Relaxed structures from a DFT study of an adlayer of CH3C on Si/Ti-terminated C54-TiSi2(131) (axes a < b < c)

They can include metastable forms and reference structures, such as a clean host or a free molecule. Learned potentials proposed many of the starting structures, and made any amorphous part.

A slab (C12H18Si48Ti24), relaxed in rev-vdW-DF2 with the first 36 atoms held:
102
Lattice="11.2998 0 0 -0.3276 9.7828 0 0 0 25" pbc="T T F"
Ti 2.534 0.134 6.02
Si -0.004 1.211 6
Si 8.731 2.317 6.04
Ti 6.192 3.394 6.02
Si 3.653 4.472 6
Si 1.088 5.578 6.04
Ti 9.849 6.655 6.02
Si 7.311 7.733 6
Si 4.746 8.839 6.04
Si 6.667 0.95 6.575
Si 4.103 2.057 6.615
Ti 1.564 3.134 6.596
Si 10.325 4.211 6.575
Si 7.76 5.317 6.615
Ti 5.221 6.395 6.596
Si 2.682 7.472 6.575
Si 0.117 8.578 6.615
Ti 8.879 9.656 6.596
Si 4.083 0.167 8.302
Si 1.518 1.274 8.342
Ti 10.279 2.351 8.322
Si 7.74 3.428 8.302
Si 5.175 4.535 8.342
Ti 2.636 5.612 8.322
Si 0.098 6.689 8.302
Si 8.832 7.796 8.342
Ti 6.294 8.873 8.322
Si 8.189 1.013 8.918
Ti 5.651 2.09 8.898
Si 3.112 3.168 8.878
Si 0.547 4.274 8.918
Ti 9.308 5.351 8.898
Si 6.769 6.428 8.878
Si 4.204 7.535 8.918
Ti 1.666 8.612 8.898
Si 10.427 9.69 8.878
Si 5.596 0.233 10.613
Si 0.477 2.373 10.557
Si 9.272 3.499 10.614
Si 4.179 5.652 10.617
Ti 10.37 7.833 10.627
Si 7.835 8.933 10.623
Ti 3.027 1.293 10.666
Ti 6.704 4.598 10.7
Si 1.608 6.757 10.681
Si 7.189 2.156 11.133
Si 4.602 3.243 11.231
Si 10.901 5.393 11.195
Si 8.312 6.505 11.151
Si 3.21 8.629 11.217
Si 0.623 9.733 11.185
Ti 9.693 1.087 11.349
Ti 2.073 4.264 11.258
Ti 5.736 7.615 11.351
Si 8.332 4.51 12.837
Ti 7.091 0.363 12.901
Si 4.615 1.275 12.91
Si 1.752 2.238 12.857
Ti 10.759 3.492 12.917
Si 0.585 7.805 12.855
Si 9.444 8.922 12.932
Si 5.941 5.76 12.978
Ti 3.212 6.691 12.987
Ti 6.147 3.277 13.423
Si 3.454 3.944 13.365
Ti 9.764 6.467 13.419
Ti 2.229 9.714 13.527
Si 0.993 5.422 13.595
Si 7.356 7.669 13.556
Si 8.632 2.212 13.739
Si 4.8 8.657 13.711
Si 11.213 0.962 13.765
C 7.777 5.873 14.149
C 3.324 2.155 14.17
C 4.742 4.976 14.163
C 3.184 8.094 14.474
C 10.236 2.245 14.706
C 6.402 8.801 14.659
C 8.218 5.765 15.596
H 1.747 9.38 15.554
C 3.413 2.09 15.697
C 4.888 5.245 15.663
H 9.305 6.069 15.711
C 2.459 8.487 15.713
H 5.264 6.266 15.842
H 3.855 1.144 16.047
H 8.175 4.737 15.991
H 4.034 2.893 16.12
H 1.773 7.695 16.058
C 6.65 9.233 16.089
H 2.414 2.178 16.159
C 10.462 2.63 16.152
H 5.596 4.553 16.165
H 3.922 5.157 16.184
H 6.457 0.396 16.325
H 7.667 6.438 16.271
H 7.725 9.414 16.271
H 0.239 2.693 16.386
H 10.032 3.615 16.395
H 3.106 8.807 16.548
H 10.018 1.894 16.849
H 6.312 8.483 16.829

A slab (C16H24Si48Ti24), relaxed in rev-vdW-DF2 with the first 36 atoms held:
112
Lattice="11.2998 0 0 -0.3276 9.7828 0 0 0 25" pbc="T T F"
Ti 2.534 0.134 6.02
Si -0.004 1.211 6
Si 8.731 2.317 6.04
Ti 6.192 3.394 6.02
Si 3.653 4.472 6
Si 1.088 5.578 6.04
Ti 9.849 6.655 6.02
Si 7.311 7.733 6
Si 4.746 8.839 6.04
Si 6.667 0.95 6.575
Si 4.103 2.057 6.615
Ti 1.564 3.134 6.596
Si 10.325 4.211 6.575
Si 7.76 5.317 6.615
Ti 5.221 6.395 6.596
Si 2.682 7.472 6.575
Si 0.117 8.578 6.615
Ti 8.879 9.656 6.596
Si 4.083 0.167 8.302
Si 1.518 1.274 8.342
Ti 10.279 2.351 8.322
Si 7.74 3.428 8.302
Si 5.175 4.535 8.342
Ti 2.636 5.612 8.322
Si 0.098 6.689 8.302
Si 8.832 7.796 8.342
Ti 6.294 8.873 8.322
Si 8.189 1.013 8.918
Ti 5.651 2.09 8.898
Si 3.112 3.168 8.878
Si 0.547 4.274 8.918
Ti 9.308 5.351 8.898
Si 6.769 6.428 8.878
Si 4.204 7.535 8.918
Ti 1.666 8.612 8.898
Si 10.427 9.69 8.878
Si 0.465 2.384 10.539
Si 5.601 0.219 10.604
Ti 3.024 1.299 10.646
Si 9.253 3.49 10.613
Si 4.194 5.646 10.592
Si 1.609 6.74 10.646
Ti 10.367 7.829 10.619
Si 7.83 8.931 10.629
Ti 6.703 4.595 10.704
Si 7.178 2.135 11.166
Si 4.605 3.245 11.229
Ti 2.074 4.271 11.228
Si 10.869 5.383 11.18
Si 8.3 6.508 11.16
Si 3.201 8.647 11.198
Si 0.607 9.751 11.17
Ti 9.688 1.085 11.372
Ti 5.735 7.597 11.376
Si 1.765 2.262 12.808
Si 0.6 7.861 12.797
Si 4.561 1.278 12.852
Si 8.273 4.54 12.854
Ti 3.258 6.745 12.919
Si 9.437 8.903 12.926
Ti 7.087 0.381 12.997
Ti 10.781 3.587 13.039
Si 5.974 5.76 13.062
Si 3.504 3.958 13.314
Si 1.228 5.458 13.431
Ti 6.121 3.193 13.509
Ti 9.852 6.414 13.484
Ti 2.208 9.729 13.507
Si 7.391 7.673 13.636
Si 8.796 2.159 13.706
Si 4.819 8.627 13.726
Si 11.262 0.958 13.759
C 3.275 2.186 14.139
C 4.736 4.985 14.23
C 7.775 5.897 14.217
C 3.166 8.119 14.439
C 7.169 1.737 14.502
C 11.096 5.041 14.499
C 10.306 2.185 14.773
C 6.343 8.682 14.759
H 10.204 6.771 15.535
H 1.748 9.424 15.527
H 6.02 3.264 15.565
C 3.212 2.16 15.667
C 4.457 5.435 15.678
C 7.734 5.537 15.7
C 10.844 5.832 15.737
C 2.474 8.541 15.687
C 6.631 2.313 15.759
H 8.342 4.64 15.898
H 3.372 5.509 15.86
H 4.87 6.436 15.873
H 2.164 2.135 16.011
H 3.712 1.274 16.093
H 3.684 3.038 16.132
H 6.723 5.327 16.06
H 1.803 7.761 16.081
H 0.453 6.257 16.19
C 6.529 8.9 16.241
H 5.917 1.652 16.271
C 10.404 2.405 16.262
H 8.131 6.346 16.332
H 4.864 4.751 16.444
H 7.391 2.65 16.482
H 10.281 5.294 16.513
H 3.142 8.884 16.495
H 7.477 9.419 16.472
H 0.12 2.71 16.571
H 9.722 3.197 16.613
H 5.716 9.496 16.685
H 10.148 1.49 16.826
H 6.537 7.943 16.793

A slab (C16H24Si48Ti24), relaxed in rev-vdW-DF2 with the first 36 atoms held:
112
Lattice="11.2998 0 0 -0.3276 9.7828 0 0 0 25" pbc="T T F"
Ti 2.534 0.134 6.02
Si -0.004 1.211 6
Si 8.731 2.317 6.04
Ti 6.192 3.394 6.02
Si 3.653 4.472 6
Si 1.088 5.578 6.04
Ti 9.849 6.655 6.02
Si 7.311 7.733 6
Si 4.746 8.839 6.04
Si 6.667 0.95 6.575
Si 4.103 2.057 6.615
Ti 1.564 3.134 6.596
Si 10.325 4.211 6.575
Si 7.76 5.317 6.615
Ti 5.221 6.395 6.596
Si 2.682 7.472 6.575
Si 0.117 8.578 6.615
Ti 8.879 9.656 6.596
Si 4.083 0.167 8.302
Si 1.518 1.274 8.342
Ti 10.279 2.351 8.322
Si 7.74 3.428 8.302
Si 5.175 4.535 8.342
Ti 2.636 5.612 8.322
Si 0.098 6.689 8.302
Si 8.832 7.796 8.342
Ti 6.294 8.873 8.322
Si 8.189 1.013 8.918
Ti 5.651 2.09 8.898
Si 3.112 3.168 8.878
Si 0.547 4.274 8.918
Ti 9.308 5.351 8.898
Si 6.769 6.428 8.878
Si 4.204 7.535 8.918
Ti 1.666 8.612 8.898
Si 10.427 9.69 8.878
Si 4.129 5.627 10.496
Si 5.607 0.214 10.62
Si 0.517 2.407 10.591
Si 9.242 3.475 10.603
Ti 6.698 4.546 10.618
Si 1.623 6.754 10.621
Si 7.843 8.918 10.623
Ti 3.066 1.309 10.676
Ti 10.363 7.846 10.682
Si 0.667 9.753 11.128
Si 7.176 2.087 11.202
Si 4.625 3.212 11.186
Si 10.833 5.384 11.165
Si 8.245 6.52 11.223
Ti 5.725 7.553 11.233
Si 3.236 8.642 11.21
Ti 9.732 1.078 11.326
Ti 2.051 4.34 11.357
Si 5.383 5.529 12.717
Si 1.901 2.346 12.824
Si 8.266 4.566 12.784
Si 0.61 7.811 12.843
Ti 7.239 0.178 12.948
Si 9.576 8.996 12.942
Si 4.68 1.37 12.952
Ti 10.726 3.617 12.996
Ti 3.118 6.843 13.063
Si 7.101 7.201 13.338
Ti 6.192 3.344 13.506
Ti 9.762 6.475 13.525
Si 4.842 8.734 13.467
Ti 2.189 9.657 13.496
Si 11.208 1.119 13.644
Si 8.657 2.205 13.638
Si 3.468 4.159 13.674
Si 1.101 5.436 13.661
C 6.943 5.403 14.071
C 8.361 8.276 14.149
C 0.168 9.184 14.206
C 4.445 2.655 14.411
C 10.797 4.995 14.502
C 3.454 8.355 14.601
C 10.148 2.138 14.742
C 2.606 5.384 14.756
H 7.119 9.65 15.346
C 6.742 4.979 15.507
C 7.979 8.936 15.469
H 6.567 3.866 15.622
H 9.677 6.553 15.585
C 0.223 8.837 15.691
C 4.134 2.236 15.836
C 10.3 5.598 15.765
H 0.788 7.906 15.852
H 8.787 9.535 15.91
H 3.088 1.9 15.983
H 5.863 5.464 15.965
H 4.793 1.41 16.149
H 7.619 5.166 16.147
C 3.7 8.371 16.1
H 10.528 8.698 16.143
C 10.29 2.366 16.227
H 7.618 8.204 16.215
H 9.611 4.941 16.317
C 2.576 5.394 16.267
H 0.727 9.626 16.281
H 4.242 7.469 16.431
H 4.316 9.231 16.413
H -0.09 2.924 16.48
H 4.299 3.064 16.547
H 11.082 5.947 16.457
H 9.437 2.927 16.644
H 2.038 4.513 16.664
H 3.588 5.372 16.71
H 2.08 6.288 16.676
H 2.771 8.421 16.69
H 10.33 1.412 16.783

A slab (C16H24Si48Ti24), relaxed in rev-vdW-DF2 with the first 36 atoms held:
112
Lattice="11.2998 0 0 -0.3276 9.7828 0 0 0 25" pbc="T T F"
Ti 2.534 0.134 6.02
Si -0.004 1.211 6
Si 8.731 2.317 6.04
Ti 6.192 3.394 6.02
Si 3.653 4.472 6
Si 1.088 5.578 6.04
Ti 9.849 6.655 6.02
Si 7.311 7.733 6
Si 4.746 8.839 6.04
Si 6.667 0.95 6.575
Si 4.103 2.057 6.615
Ti 1.564 3.134 6.596
Si 10.325 4.211 6.575
Si 7.76 5.317 6.615
Ti 5.221 6.395 6.596
Si 2.682 7.472 6.575
Si 0.117 8.578 6.615
Ti 8.879 9.656 6.596
Si 4.083 0.167 8.302
Si 1.518 1.274 8.342
Ti 10.279 2.351 8.322
Si 7.74 3.428 8.302
Si 5.175 4.535 8.342
Ti 2.636 5.612 8.322
Si 0.098 6.689 8.302
Si 8.832 7.796 8.342
Ti 6.294 8.873 8.322
Si 8.189 1.013 8.918
Ti 5.651 2.09 8.898
Si 3.112 3.168 8.878
Si 0.547 4.274 8.918
Ti 9.308 5.351 8.898
Si 6.769 6.428 8.878
Si 4.204 7.535 8.918
Ti 1.666 8.612 8.898
Si 10.427 9.69 8.878
Si 0.465 2.382 10.521
Si 5.59 0.217 10.602
Ti 3.042 1.287 10.622
Si 9.273 3.502 10.631
Si 4.188 5.649 10.635
Si 1.644 6.729 10.624
Ti 10.392 7.821 10.636
Si 7.837 8.918 10.573
Ti 6.704 4.601 10.704
Si 7.191 2.157 11.118
Si 8.322 6.487 11.14
Si 4.606 3.24 11.214
Si 10.893 5.375 11.234
Si 3.207 8.639 11.244
Si 0.64 9.736 11.161
Ti 2.069 4.267 11.266
Ti 9.686 1.077 11.352
Ti 5.758 7.595 11.366
Si 4.659 1.269 12.832
Si 1.72 2.223 12.773
Si 8.279 4.516 12.847
Si 9.304 8.84 12.766
Ti 7.088 0.34 12.854
Si 0.578 7.915 12.913
Si 5.942 5.759 13.029
Ti 3.22 6.779 12.992
Ti 10.751 3.55 13.062
Si 3.452 3.899 13.321
Ti 6.12 3.247 13.43
Si 1.131 5.507 13.454
Ti 9.787 6.356 13.544
Si 7.345 7.69 13.615
Ti 2.264 9.74 13.628
Si 11.031 0.945 13.691
Si 8.584 2.211 13.703
Si 4.843 8.682 13.714
C 3.304 2.072 14.08
C 4.766 4.859 14.16
C 7.734 5.907 14.175
C 0.337 9.208 14.38
C 11.091 5.039 14.616
C 3.285 8.117 14.587
C 6.421 8.85 14.687
C 10.069 2.052 14.797
C 3.145 1.693 15.541
H 5.912 3.671 15.64
C 5.135 4.51 15.582
H 2.73 0.654 15.687
C 8.08 5.797 15.652
C -0.018 8.783 15.796
H 9.089 6.235 15.859
H 10.195 8.632 15.944
H 8.128 4.756 16.011
H 4.099 1.684 16.093
H 2.425 2.344 16.067
C 0.096 4.997 16.103
H 5.602 5.337 16.133
H 0.488 7.846 16.067
C 3.335 7.809 16.075
C 6.654 9.302 16.11
H 4.283 4.137 16.169
H 6.431 0.449 16.336
C 10.109 2.13 16.303
H 7.396 6.378 16.292
H 7.722 9.519 16.289
H 0.803 4.187 16.355
H 2.537 7.1 16.351
H 4.29 7.332 16.357
H 0.562 5.93 16.465
H 0.293 9.542 16.536
H 11.13 2.26 16.701
H 9.501 2.962 16.694
H 10.499 4.836 16.721
H 3.221 8.696 16.728
H 9.707 1.207 16.756
H 6.343 8.552 16.862

A slab (C18H27Si48Ti24), relaxed in rev-vdW-DF2 with the first 36 atoms held:
117
Lattice="11.2998 0 0 -0.3276 9.7828 0 0 0 25" pbc="T T F"
Ti 2.534 0.134 6.02
Si -0.004 1.211 6
Si 8.731 2.317 6.04
Ti 6.192 3.394 6.02
Si 3.653 4.472 6
Si 1.088 5.578 6.04
Ti 9.849 6.655 6.02
Si 7.311 7.733 6
Si 4.746 8.839 6.04
Si 6.667 0.95 6.575
Si 4.103 2.057 6.615
Ti 1.564 3.134 6.596
Si 10.325 4.211 6.575
Si 7.76 5.317 6.615
Ti 5.221 6.395 6.596
Si 2.682 7.472 6.575
Si 0.117 8.578 6.615
Ti 8.879 9.656 6.596
Si 4.083 0.167 8.302
Si 1.518 1.274 8.342
Ti 10.279 2.351 8.322
Si 7.74 3.428 8.302
Si 5.175 4.535 8.342
Ti 2.636 5.612 8.322
Si 0.098 6.689 8.302
Si 8.832 7.796 8.342
Ti 6.294 8.873 8.322
Si 8.189 1.013 8.918
Ti 5.651 2.09 8.898
Si 3.112 3.168 8.878
Si 0.547 4.274 8.918
Ti 9.308 5.351 8.898
Si 6.769 6.428 8.878
Si 4.204 7.535 8.918
Ti 1.666 8.612 8.898
Si 10.427 9.69 8.878
Si 7.78 8.907 10.511
Si 5.608 0.236 10.617
Si 0.53 2.393 10.625
Si 9.279 3.469 10.618
Ti 6.728 4.564 10.638
Si 4.167 5.659 10.58
Si 1.607 6.729 10.605
Ti 10.358 7.812 10.614
Ti 3.043 1.335 10.701
Si 4.653 3.233 11.127
Si 3.192 8.655 11.146
Si 7.232 2.127 11.214
Si 10.845 5.38 11.235
Si 8.275 6.485 11.154
Si 0.607 9.775 11.228
Ti 9.71 1.017 11.259
Ti 5.699 7.598 11.341
Ti 2.092 4.321 11.388
Si 9.069 8.76 12.741
Si 4.614 1.262 12.813
Si 5.64 5.59 12.773
Si 0.61 7.815 12.793
Si 8.24 4.638 12.874
Ti 10.858 3.524 12.974
Ti 3.075 6.875 12.969
Ti 7.128 0.327 13.053
Si 2.288 2.47 13.075
Si 11.134 0.664 13.341
Si 8.819 2.24 13.487
Ti 6.155 3.104 13.522
Ti 2.174 9.702 13.496
Si 3.688 4.399 13.618
Ti 9.879 6.48 13.613
Si 7.126 7.471 13.635
Si 4.774 8.688 13.637
Si 1.181 5.356 13.763
C 10.552 8.626 14.076
C 4.109 2.631 14.175
C 1.115 1.619 14.259
C 7.96 5.917 14.348
C 3.192 8.226 14.478
C 7.431 1.84 14.621
C 10.864 4.88 14.58
C 6.261 8.659 14.742
C 2.715 5.423 14.777
C 10.328 8.42 15.565
H 2.114 9.78 15.558
C 0.919 1.982 15.734
C 4.3 2.368 15.665
C 7.529 5.496 15.745
C 2.684 8.808 15.744
H 6.429 5.418 15.847
H 9.92 7.413 15.812
H 4.588 1.323 15.86
H 11.149 2.057 15.986
H 1.363 2.959 15.967
H 7.957 4.521 16.015
H 9.577 9.13 15.954
C 7.703 1.793 16.114
H 5.106 2.999 16.093
C 10.732 4.802 16.094
C 2.972 5.659 16.246
H -0.055 8.526 16.166
H 3.4 2.596 16.255
H 1.953 8.166 16.258
C 6.23 8.651 16.252
H 8.292 0.905 16.398
H 1.355 1.251 16.438
H 10.122 3.935 16.393
H 3.924 6.194 16.417
H 8.285 2.666 16.461
H 7.861 6.217 16.514
H 3.459 9.107 16.467
H 0.41 4.688 16.589
H 10.258 5.685 16.556
H 5.684 7.771 16.639
H 6.784 1.773 16.722
H 2.178 6.25 16.728
H 7.242 8.614 16.694
H 5.74 9.544 16.671
H 3.03 4.711 16.81

A slab (C18H27Si48Ti24), relaxed in rev-vdW-DF2 with the first 36 atoms held:
117
Lattice="11.2998 0 0 -0.3276 9.7828 0 0 0 25" pbc="T T F"
Ti 2.534 0.134 6.02
Si -0.004 1.211 6
Si 8.731 2.317 6.04
Ti 6.192 3.394 6.02
Si 3.653 4.472 6
Si 1.088 5.578 6.04
Ti 9.849 6.655 6.02
Si 7.311 7.733 6
Si 4.746 8.839 6.04
Si 6.667 0.95 6.575
Si 4.103 2.057 6.615
Ti 1.564 3.134 6.596
Si 10.325 4.211 6.575
Si 7.76 5.317 6.615
Ti 5.221 6.395 6.596
Si 2.682 7.472 6.575
Si 0.117 8.578 6.615
Ti 8.879 9.656 6.596
Si 4.083 0.167 8.302
Si 1.518 1.274 8.342
Ti 10.279 2.351 8.322
Si 7.74 3.428 8.302
Si 5.175 4.535 8.342
Ti 2.636 5.612 8.322
Si 0.098 6.689 8.302
Si 8.832 7.796 8.342
Ti 6.294 8.873 8.322
Si 8.189 1.013 8.918
Ti 5.651 2.09 8.898
Si 3.112 3.168 8.878
Si 0.547 4.274 8.918
Ti 9.308 5.351 8.898
Si 6.769 6.428 8.878
Si 4.204 7.535 8.918
Ti 1.666 8.612 8.898
Si 10.427 9.69 8.878
Si 7.799 8.91 10.521
Si 5.591 0.235 10.611
Si 0.489 2.377 10.631
Si 9.263 3.478 10.642
Si 4.175 5.67 10.588
Si 1.623 6.741 10.617
Ti 10.377 7.793 10.608
Ti 3.059 1.303 10.652
Ti 6.724 4.584 10.658
Si 7.198 2.113 11.107
Si 4.642 3.245 11.124
Si 10.852 5.341 11.244
Si 8.285 6.49 11.168
Si 3.206 8.642 11.207
Si 0.609 9.757 11.202
Ti 9.697 1.029 11.306
Ti 2.087 4.336 11.309
Ti 5.719 7.615 11.341
Si 9.148 8.727 12.718
Si 4.597 1.284 12.848
Si 2.016 2.422 12.76
Si 5.574 5.629 12.81
Si 0.635 7.833 12.795
Ti 7.163 0.244 12.899
Si 8.218 4.668 12.945
Ti 10.777 3.46 13.044
Ti 3.086 6.879 13.075
Ti 6.101 3.227 13.352
Si 8.51 2.295 13.514
Ti 2.158 9.742 13.523
Si 3.558 4.23 13.553
Ti 9.893 6.465 13.632
Si 7.143 7.488 13.634
Si 10.781 0.745 13.739
Si 1.142 5.354 13.669
Si 4.752 8.765 13.708
C 1.11 1.577 14.109
C 10.633 8.552 14.097
C 4.316 2.64 14.221
C 7.956 5.952 14.395
C 10.895 4.856 14.595
C 2.681 5.357 14.711
C 3.196 8.351 14.653
C 6.332 8.774 14.681
C 9.543 1.59 14.834
H 6.192 2.804 15.388
C 1.649 1.491 15.522
C 5.059 2.57 15.516
C 10.492 8.08 15.53
H 2.475 0.728 15.61
H 10.015 7.06 15.645
C 7.539 5.581 15.81
H 2.118 2.423 15.873
H 5.09 1.56 15.955
H 6.443 5.633 15.954
H 0.165 7.984 16.042
H 7.854 4.556 16.067
C 10.929 4.682 16.099
H 9.835 8.735 16.123
C 6.614 9.056 16.139
C 2.847 5.308 16.21
C 3.262 8.355 16.167
H 0.892 1.162 16.251
C 9.424 1.753 16.322
H 4.721 3.29 16.275
H 6.732 0.318 16.426
H 0.309 3.87 16.408
H 7.678 8.881 16.371
H 9.931 4.426 16.48
H 3.886 5.538 16.509
H 8.593 2.422 16.608
H 2.618 4.305 16.616
H -0.045 5.585 16.645
H 7.988 6.258 16.559
H 3.947 7.599 16.577
H 2.269 8.16 16.611
H 3.596 9.329 16.574
H 2.197 6.015 16.744
H 9.236 0.787 16.819
H 10.339 2.161 16.777
H 6.035 8.407 16.818

A slab (C18H27Si48Ti24), relaxed in rev-vdW-DF2 with the first 36 atoms held:
117
Lattice="11.2998 0 0 -0.3276 9.7828 0 0 0 25" pbc="T T F"
Ti 2.534 0.134 6.02
Si -0.004 1.211 6
Si 8.731 2.317 6.04
Ti 6.192 3.394 6.02
Si 3.653 4.472 6
Si 1.088 5.578 6.04
Ti 9.849 6.655 6.02
Si 7.311 7.733 6
Si 4.746 8.839 6.04
Si 6.667 0.95 6.575
Si 4.103 2.057 6.615
Ti 1.564 3.134 6.596
Si 10.325 4.211 6.575
Si 7.76 5.317 6.615
Ti 5.221 6.395 6.596
Si 2.682 7.472 6.575
Si 0.117 8.578 6.615
Ti 8.879 9.656 6.596
Si 4.083 0.167 8.302
Si 1.518 1.274 8.342
Ti 10.279 2.351 8.322
Si 7.74 3.428 8.302
Si 5.175 4.535 8.342
Ti 2.636 5.612 8.322
Si 0.098 6.689 8.302
Si 8.832 7.796 8.342
Ti 6.294 8.873 8.322
Si 8.189 1.013 8.918
Ti 5.651 2.09 8.898
Si 3.112 3.168 8.878
Si 0.547 4.274 8.918
Ti 9.308 5.351 8.898
Si 6.769 6.428 8.878
Si 4.204 7.535 8.918
Ti 1.666 8.612 8.898
Si 10.427 9.69 8.878
Si 4.122 5.646 10.511
Si 5.621 0.208 10.618
Ti 3.071 1.303 10.638
Si 0.51 2.397 10.581
Si 9.25 3.467 10.604
Ti 6.701 4.551 10.614
Si 1.623 6.758 10.617
Si 7.845 8.915 10.625
Ti 10.358 7.857 10.701
Si 10.835 5.394 11.146
Si 0.668 9.755 11.128
Si 7.188 2.118 11.235
Si 4.617 3.224 11.153
Si 8.249 6.514 11.228
Si 3.247 8.649 11.214
Ti 2.041 4.337 11.341
Ti 5.725 7.539 11.259
Ti 9.734 1.06 11.389
Si 5.411 5.499 12.741
Si 1.982 2.328 12.773
Si 8.253 4.554 12.792
Si 0.629 7.783 12.813
Si 4.582 1.377 12.874
Ti 7.2 0.263 12.974
Ti 10.717 3.614 12.969
Ti 3.143 6.848 13.053
Si 9.603 8.991 13.076
Si 7.149 7.185 13.342
Ti 9.818 6.441 13.496
Si 4.834 8.762 13.487
Ti 2.17 9.626 13.522
Si 0.03 1.138 13.62
Ti 6.221 3.219 13.613
Si 3.469 4.21 13.635
Si 1.117 5.426 13.637
Si 8.823 2.095 13.764
C 6.894 5.364 14.075
C 0.124 9.152 14.175
C 4.304 2.656 14.348
C 8.431 8.139 14.259
C 10.835 4.965 14.478
C 7.206 1.618 14.58
C 3.446 8.361 14.621
C 2.604 5.397 14.743
C 10.356 2.163 14.778
C 6.671 5.154 15.564
H 9.757 6.518 15.558
C 3.873 2.234 15.745
C 10.326 5.545 15.744
C 8.235 8.502 15.735
C 0.314 8.888 15.666
H 2.772 2.16 15.847
H 6.269 4.144 15.809
H 0.601 7.843 15.86
H 4.296 1.258 16.014
H 5.916 5.859 15.954
H 7.165 8.577 15.986
H 8.679 9.479 15.968
C 7.073 1.538 16.094
C 3.718 8.312 16.114
H 1.122 9.518 16.093
C 10.612 2.398 16.247
H 7.587 5.264 16.165
H 9.595 4.903 16.257
C 2.573 5.389 16.252
H 10.716 9.118 16.256
H 6.46 0.672 16.391
H 0.262 2.937 16.418
H 4.308 7.424 16.397
H 8.671 7.77 16.438
H 4.206 2.953 16.514
H 11.101 5.844 16.468
H 4.298 9.185 16.462
H 8.05 1.419 16.589
H 6.603 2.422 16.558
H 2.028 4.508 16.639
H 9.816 2.986 16.729
H 3.584 5.352 16.695
H 2.082 6.28 16.672
H 2.798 8.29 16.721
H 10.673 1.45 16.81

A slab (C18H27Si48Ti24), relaxed in rev-vdW-DF2 with the first 36 atoms held:
117
Lattice="11.2998 0 0 -0.3276 9.7828 0 0 0 25" pbc="T T F"
Ti 2.534 0.134 6.02
Si -0.004 1.211 6
Si 8.731 2.317 6.04
Ti 6.192 3.394 6.02
Si 3.653 4.472 6
Si 1.088 5.578 6.04
Ti 9.849 6.655 6.02
Si 7.311 7.733 6
Si 4.746 8.839 6.04
Si 6.667 0.95 6.575
Si 4.103 2.057 6.615
Ti 1.564 3.134 6.596
Si 10.325 4.211 6.575
Si 7.76 5.317 6.615
Ti 5.221 6.395 6.596
Si 2.682 7.472 6.575
Si 0.117 8.578 6.615
Ti 8.879 9.656 6.596
Si 4.083 0.167 8.302
Si 1.518 1.274 8.342
Ti 10.279 2.351 8.322
Si 7.74 3.428 8.302
Si 5.175 4.535 8.342
Ti 2.636 5.612 8.322
Si 0.098 6.689 8.302
Si 8.832 7.796 8.342
Ti 6.294 8.873 8.322
Si 8.189 1.013 8.918
Ti 5.651 2.09 8.898
Si 3.112 3.168 8.878
Si 0.547 4.274 8.918
Ti 9.308 5.351 8.898
Si 6.769 6.428 8.878
Si 4.204 7.535 8.918
Ti 1.666 8.612 8.898
Si 10.427 9.69 8.878
Si 7.799 8.91 10.521
Si 5.591 0.235 10.611
Si 0.489 2.377 10.631
Si 9.263 3.478 10.642
Si 4.176 5.671 10.588
Si 1.624 6.742 10.617
Ti 10.377 7.793 10.607
Ti 3.059 1.304 10.652
Ti 6.724 4.585 10.658
Si 7.198 2.113 11.107
Si 4.643 3.245 11.125
Si 10.853 5.341 11.243
Si 8.285 6.49 11.168
Si 3.207 8.643 11.208
Si 0.609 9.758 11.202
Ti 9.697 1.029 11.306
Ti 2.088 4.337 11.31
Ti 5.719 7.616 11.341
Si 9.149 8.727 12.718
Si 4.597 1.285 12.849
Si 2.017 2.422 12.76
Si 5.574 5.63 12.81
Si 0.635 7.834 12.794
Ti 7.163 0.244 12.9
Si 8.219 4.669 12.944
Ti 10.777 3.461 13.043
Ti 3.085 6.881 13.076
Ti 6.103 3.228 13.352
Si 8.51 2.295 13.513
Ti 2.156 9.743 13.523
Si 3.557 4.231 13.555
Ti 9.894 6.466 13.631
Si 7.144 7.489 13.634
Si 10.78 0.745 13.739
Si 1.141 5.354 13.67
Si 4.751 8.766 13.709
C 1.109 1.579 14.108
C 10.635 8.554 14.097
C 4.318 2.643 14.222
C 7.956 5.952 14.396
C 10.894 4.857 14.594
C 2.68 5.36 14.711
C 3.196 8.354 14.654
C 6.332 8.773 14.682
C 9.539 1.587 14.834
H 6.198 2.806 15.383
C 1.65 1.491 15.52
C 5.065 2.574 15.515
C 10.493 8.082 15.529
H 2.471 0.721 15.607
H 10.014 7.063 15.644
C 7.539 5.58 15.81
H 2.126 2.419 15.869
H 5.095 1.565 15.956
H 6.445 5.645 15.958
H 0.166 7.984 16.04
H 7.842 4.55 16.061
C 10.925 4.681 16.098
H 9.837 8.738 16.122
C 6.615 9.056 16.14
C 2.844 5.311 16.21
C 3.264 8.357 16.169
H 0.893 1.167 16.251
C 9.419 1.749 16.322
H 4.731 3.297 16.273
H 6.739 0.32 16.425
H 0.304 3.87 16.409
H 7.677 8.874 16.372
H 9.925 4.423 16.477
H 3.882 5.54 16.512
H 8.588 2.418 16.607
H 2.612 4.309 16.616
H -0.053 5.585 16.645
H 8 6.249 16.561
H 3.948 7.6 16.577
H 2.271 8.163 16.614
H 3.6 9.331 16.574
H 2.194 6.019 16.743
H 9.232 0.783 16.82
H 10.335 2.159 16.777
H 6.032 8.412 16.82
